Relaxed crystal structures

CuCd2O3 (Immm), relaxed in r2SCAN:
{"group": "Immm", "cell": {"a": 3.163, "b": 3.749, "c": 12.173}, "sites": [["Cd", "4i", 0, 0, 0.3474], ["Cu", "2a", 0, 0, 0], ["O", "4i", 0, 0, 0.1607], ["O", "2d", 0, 0.5, 0]]}

Ca2CuO3 (Cmcm), relaxed in r2SCAN:
{"group": "Cmcm", "cell": {"a": 3.319, "b": 25.461, "c": 3.702}, "sites": [["Cu", "4c", 0, 0.0395, 0.25], ["Ca", "4c", 0, 0.2045, 0.25], ["Ca", "4c", 0, 0.3907, 0.25], ["O", "4c", 0, 0.9629, 0.25], ["O", "4c", 0, 0.1152, 0.25], ["O", "4c", 0, 0.2969, 0.25]]}

Ca2CuO3 (Pmmm), relaxed in r2SCAN:
{"group": "Pmmm", "cell": {"a": 3.238, "b": 3.742, "c": 12.336}, "sites": [["Cu", "2q", 0, 0, 0.1576], ["Ca", "1f", 0.5, 0.5, 0], ["Ca", "2t", 0.5, 0.5, 0.3058], ["Ca", "1c", 0, 0, 0.5], ["O", "1a", 0, 0, 0], ["O", "2r", 0, 0.5, 0.1564], ["O", "2q", 0, 0, 0.3153], ["O", "1h", 0.5, 0.5, 0.5]]}

Sr2CuO3 (Pmmm), relaxed in r2SCAN:
{"group": "Pmmm", "cell": {"a": 3.511, "b": 3.874, "c": 12.811}, "sites": [["Cu", "2q", 0, 0, 0.1533], ["Sr", "1f", 0.5, 0.5, 0], ["Sr", "2t", 0.5, 0.5, 0.2983], ["Sr", "1c", 0, 0, 0.5], ["O", "1a", 0, 0, 0], ["O", "2r", 0, 0.5, 0.1523], ["O", "2q", 0, 0, 0.3061], ["O", "1h", 0.5, 0.5, 0.5]]}
